Relaxed surfaces of ZrCdNi4 (F-43m)

Miller indices refer to the conventional cell with roughly a = 6.8 Å. A slab's termination, or an adsorbate's site, needn't be the most stable one. Unless it was free, the lattice is the bulk crystal's, which may come from another functional.

A (111) slab (4 Cd, 16 Ni and 4 Zr atoms), relaxed in r2SCAN with the first 8 atoms held:
24
Lattice="4.8315 0 0 -2.4158 4.1842 0 0 0 29.3025" pbc="T T F"
Ni 2.416 1.395 11.932
Zr 0 2.789 12.431
Ni 1.203 0.694 13.913
Ni 3.629 0.694 13.913
Ni 2.416 2.795 13.913
Cd 0 2.789 15.39
Ni 0 0 15.877
Zr 2.416 1.395 16.376
Cd 2.416 1.395 7.389
Ni 0 2.789 7.992
Zr 0 0 8.567
Ni 2.416 0.012 9.947
Ni 1.218 2.086 9.947
Ni 3.613 2.086 9.947
Cd 0 0 11.465
Ni 0 1.399 17.854
Ni -1.204 3.485 17.854
Ni 1.204 3.485 17.854
Cd 2.416 1.395 19.31
Ni 0 2.789 19.806
Zr 0 0 20.381
Ni 2.416 0.01 21.702
Ni 1.216 2.087 21.702
Ni 3.615 2.087 21.702

A (111) slab (8 Cd, 32 Ni and 8 Zr atoms), relaxed in r2SCAN with the first 22 atoms held:
48
Lattice="4.8315 0 0 0 8.3685 0 0 0 30.7798" pbc="T T F"
Ni 2.416 1.395 11.932
Ni 0 5.579 11.932
Zr 0 2.789 12.431
Zr 2.416 6.974 12.431
Ni 1.203 0.694 13.913
Ni 3.629 0.694 13.913
Ni 2.416 2.795 13.913
Ni 1.213 4.879 13.913
Ni 3.619 4.879 13.913
Ni 0 6.98 13.913
Cd 0 2.789 15.39
Cd 2.416 6.974 15.39
Ni 0 0 15.877
Ni 2.416 4.184 15.877
Zr 2.416 1.395 16.376
Zr 0 5.579 16.376
Ni 0 1.401 17.858
Ni 1.203 3.484 17.858
Ni 3.629 3.484 17.858
Ni 2.416 5.585 17.858
Ni 1.213 7.668 17.858
Ni 3.619 7.668 17.858
Cd 2.416 1.419 7.422
Ni 0 2.641 8
Ni 2.416 7.122 8.03
Zr 2.416 4.251 8.575
Zr 0 8.299 8.566
Ni 0 4.197 9.894
Ni 1.204 6.257 9.942
Ni 3.627 6.257 9.942
Ni 2.416 0.002 10.005
Ni 1.221 2.101 9.956
Ni 3.611 2.101 9.956
Cd 0 0.005 11.466
Cd 2.416 4.18 11.467
Cd 2.416 1.413 19.331
Cd 0 5.555 19.32
Ni 0 2.792 19.816
Ni 2.416 6.975 19.819
Zr 0 8.36 20.283
Zr 2.416 4.185 20.437
Ni 1.197 2.052 21.733
Ni 3.635 2.052 21.733
Ni 0 4.19 21.707
Ni 1.176 6.292 21.726
Ni 3.656 6.292 21.726
Ni 2.416 0 21.794
Cd 0 8.358 23.189

A (110) slab (5 Cd, 20 Ni and 5 Zr atoms), relaxed in r2SCAN:
30
Lattice="4.8315 0 0 0 6.8328 0 0 0 27.0889" pbc="T T F"
Ni 0 2.735 7.74
Cd 0 5.308 8.373
Ni 1.207 0.874 8.816
Ni 3.625 0.874 8.816
Zr 2.416 3.421 8.846
Ni 2.416 5.917 9.807
Ni 0 2.534 9.996
Ni 1.203 4.24 11.125
Ni 3.629 4.24 11.125
Zr 0 6.748 11.092
Cd 2.416 1.655 11.178
Ni 2.416 5.955 12.316
Ni 0 2.539 12.352
Ni 1.209 0.806 13.544
Ni 3.623 0.806 13.544
Zr 2.416 3.403 13.544
Cd 0 5.103 13.544
Ni 0 2.539 14.737
Ni 2.416 5.955 14.772
Cd 2.416 1.655 15.911
Ni 1.203 4.24 15.964
Ni 3.629 4.24 15.964
Zr 0 6.748 15.997
Ni 0 2.534 17.093
Ni 2.416 5.917 17.282
Zr 2.416 3.421 18.243
Ni 1.207 0.874 18.273
Ni 3.625 0.874 18.273
Cd 0 5.308 18.716
Ni 0 2.735 19.349

A (100) slab (10 Cd, 40 Ni and 10 Zr atoms), relaxed in r2SCAN:
60
Lattice="6.8328 0 0 0 6.8328 0 0 0 32.0821" pbc="T T F"
Cd 5.125 1.708 7.509
Ni 2.637 0.978 8.427
Ni 0.779 2.439 8.427
Ni 5.855 4.196 8.428
Ni 4.395 6.053 8.428
Zr 3.338 3.495 9.253
Zr 0.079 6.754 9.253
Ni 0.848 4.265 9.997
Ni 2.568 5.984 9.997
Ni 4.274 0.857 10.089
Ni 5.976 2.559 10.089
Cd 1.708 1.708 10.932
Cd 5.125 5.125 10.932
Ni 5.988 0.845 11.773
Ni 4.261 2.571 11.773
Ni 2.562 4.271 11.752
Ni 0.854 5.978 11.752
Zr 3.415 -0.001 12.643
Zr 0.001 3.417 12.643
Ni 0.855 0.844 13.477
Ni 2.562 2.572 13.477
Ni 4.26 4.271 13.476
Ni 5.989 5.978 13.476
Cd 5.125 1.708 14.332
Cd 1.708 5.125 14.333
Ni 2.569 0.852 15.191
Ni 0.848 2.565 15.191
Ni 5.981 4.265 15.189
Ni 4.268 5.985 15.189
Zr 0 0 16.041
Zr 3.416 3.416 16.041
Ni 4.268 0.848 16.893
Ni 5.981 2.568 16.893
Ni 0.848 4.268 16.892
Ni 2.569 5.981 16.892
Cd 1.708 1.708 17.749
Cd 5.125 5.125 17.75
Ni 5.989 0.855 18.606
Ni 4.26 2.562 18.606
Ni 2.562 4.26 18.605
Ni 0.855 5.989 18.605
Zr 3.415 0.001 19.439
Zr 0.001 3.416 19.439
Ni 0.854 0.854 20.331
Ni 2.562 2.562 20.331
Ni 4.261 4.261 20.309
Ni 5.988 5.988 20.309
Cd 5.125 1.708 21.15
Cd 1.708 5.125 21.15
Ni 5.976 4.274 21.993
Ni 4.274 5.976 21.993
Ni 2.568 0.848 22.086
Ni 0.848 2.568 22.086
Zr 0.079 0.079 22.829
Zr 3.338 3.338 22.829
Ni 4.395 0.78 23.655
Ni 5.855 2.637 23.655
Ni 0.779 4.394 23.655
Ni 2.637 5.855 23.655
Cd 5.125 5.125 24.573

A (311) slab (5 Cd, 20 Ni and 5 Zr atoms), relaxed in r2SCAN with the first 11 atoms held:
30
Lattice="4.8315 0 0 -2.4158 8.0122 0 0 0 24.5294" pbc="T T F"
Ni 1.213 2.548 10.595
Ni 3.619 2.548 10.595
Ni 0 6.552 10.586
Cd 2.416 5.099 10.849
Ni 2.416 0.734 11.62
Zr 0 4.37 12.394
Ni 2.416 2.91 12.646
Ni -1.213 6.918 12.655
Ni 1.213 6.918 12.655
Cd 0 1.457 12.909
Ni 2.416 5.105 13.681
Ni 2.416 7.946 7.756
Cd 2.416 0.598 8.392
Zr 2.416 3.605 8.433
Ni 0 2.107 8.549
Ni -1.23 6.117 8.601
Ni 1.23 6.117 8.601
Ni 0 4.329 9.508
Zr 0 0.026 10.305
Zr 2.416 0.742 14.464
Ni 1.206 3.27 14.728
Ni 3.625 3.27 14.728
Ni 2.416 7.299 14.687
Cd 0 5.834 14.953
Ni 0 1.472 15.811
Zr 2.416 5.076 16.357
Ni 0 3.749 16.706
Ni -1.168 7.61 16.654
Ni 1.168 7.61 16.654
Cd 2.416 2.113 17.147

A (331) slab (7 Cd, 28 Ni and 7 Zr atoms), relaxed in r2SCAN with the first 16 atoms held:
42
Lattice="4.8315 0 0 2.4158 10.5301 0 0 0 25.7811" pbc="T T F"
Ni 2.416 0.002 11.217
Ni 3.629 5.262 11.224
Ni 6.034 5.262 11.224
Cd 2.416 2.771 11.811
Ni 2.416 7.209 12.011
Zr 4.832 1.108 12.203
Ni 4.832 3.882 12.785
Ni 3.619 9.141 12.791
Ni 6.044 9.141 12.791
Cd 4.832 6.651 13.378
Ni 2.416 0.559 13.578
Zr 2.416 4.988 13.77
Ni 1.213 2.491 14.359
Ni 3.619 2.491 14.359
Ni 2.416 7.761 14.352
Cd 0 0 14.946
Zr 4.832 0.217 7.788
Ni 4.832 2.955 8.195
Cd 4.832 5.658 8.318
Ni 3.622 8.144 8.264
Ni 6.041 8.144 8.264
Ni 4.832 10.064 8.815
Zr 2.416 3.865 9.116
Ni 2.416 6.576 9.577
Ni 1.219 1.416 9.656
Ni 3.613 1.416 9.656
Cd 2.416 9.404 10.333
Ni 4.832 3.346 10.48
Zr 4.832 7.692 10.614
Ni 4.832 4.44 15.133
Zr 4.832 8.871 15.327
Ni 2.416 1.134 15.88
Ni 3.637 6.392 15.919
Ni 6.027 6.392 15.919
Ni 2.416 8.364 16.69
Zr 4.832 2.256 16.808
Cd 2.416 4.143 16.857
Ni 4.832 4.919 17.409
Ni 3.642 10.271 17.398
Ni 6.021 10.271 17.398
Cd 4.832 7.735 18.03
Ni 2.416 1.774 18.063

A (211) slab (8 Cd, 32 Ni and 8 Zr atoms), relaxed in r2SCAN with the first 18 atoms held:
48
Lattice="4.8315 0 0 0 11.8348 0 0 0 25.4693" pbc="T T F"
Ni 1.203 10.353 10.996
Ni 3.629 10.353 10.996
Cd 0 0.986 11.69
Ni 2.416 2.464 11.684
Zr 0 3.945 11.69
Ni 0 8.389 11.69
Ni 1.213 6.408 12.39
Ni 3.619 6.408 12.39
Zr 2.416 0 13.085
Ni 2.416 4.444 13.085
Cd 2.416 8.876 13.085
Ni 0 10.353 13.079
Ni 1.203 2.464 13.785
Ni 3.629 2.464 13.785
Ni 0 0.499 14.48
Cd 0 4.931 14.48
Ni 2.416 6.408 14.474
Zr 0 7.89 14.48
Cd 2.416 0.891 7.367
Ni 0 2.279 7.584
Zr 2.416 3.885 7.688
Ni 2.416 8.308 7.768
Ni 1.233 6.337 8.267
Ni 3.598 6.337 8.267
Cd 0 8.847 8.554
Ni 0 4.404 8.83
Ni 2.416 10.377 8.859
Zr 0 0.012 8.977
Ni 1.224 2.469 9.611
Ni 3.607 2.469 9.611
Ni 2.416 0.496 10.282
Ni 0 6.395 10.284
Zr 2.416 7.938 10.278
Cd 2.416 4.961 10.357
Ni 1.209 10.34 15.189
Ni 3.622 10.34 15.189
Ni 0 2.457 15.843
Cd 2.416 0.995 15.852
Zr 2.416 3.97 15.946
Ni 2.416 8.382 15.94
Ni 1.176 6.384 16.503
Ni 3.655 6.384 16.503
Zr 0 11.827 17.1
Ni 0 4.39 17.18
Ni 2.416 10.46 17.22
Cd 0 8.778 17.366
Ni 1.227 2.401 17.832
Ni 3.605 2.401 17.832

A (210) slab (7 Cd, 28 Ni and 7 Zr atoms), relaxed in r2SCAN with the first 15 atoms held:
42
Lattice="6.8328 0 0 -3.4164 7.6393 0 0 0 25.3179" pbc="T T F"
Ni 0.851 3.436 10.933
Ni 2.566 7.253 10.939
Zr 0 6.111 11.32
Ni 4.267 1.147 11.706
Ni 2.566 4.97 11.7
Cd -1.708 3.82 12.084
Ni 2.566 2.669 12.467
Ni -2.566 6.492 12.461
Zr 0 1.528 12.848
Ni 2.566 0.387 13.228
Ni 0.851 4.203 13.234
Cd 1.708 6.875 13.611
Ni 4.267 1.908 13.989
Ni -0.851 5.725 13.995
Zr 3.416 4.584 14.375
Cd 5.111 2.397 7.534
Ni 2.613 1.243 8.055
Ni 4.065 4.921 8.06
Zr 3.381 7.585 8.476
Cd 1.447 5.245 8.612
Ni 0.804 2.579 8.681
Ni -0.949 6.563 8.73
Ni 4.316 0.309 9.337
Ni -0.88 4.211 9.405
Zr 3.34 3.12 9.823
Ni 5.951 1.927 10.182
Ni 4.257 5.736 10.222
Cd 1.732 0.788 10.607
Ni -0.853 3.427 14.735
Ni -2.598 7.222 14.765
Cd 1.73 2.255 15.069
Ni 0.825 4.959 15.47
Ni 5.944 1.116 15.56
Zr -0.001 7.604 15.933
Ni 4.265 2.741 16.317
Ni 2.508 6.475 16.301
Ni 2.473 4.153 16.936
Ni 0.886 0.395 16.958
Cd -1.982 5.428 17.111
Zr -0.098 3.048 17.188
Ni 2.475 1.907 17.616
Ni 0.617 5.602 17.652
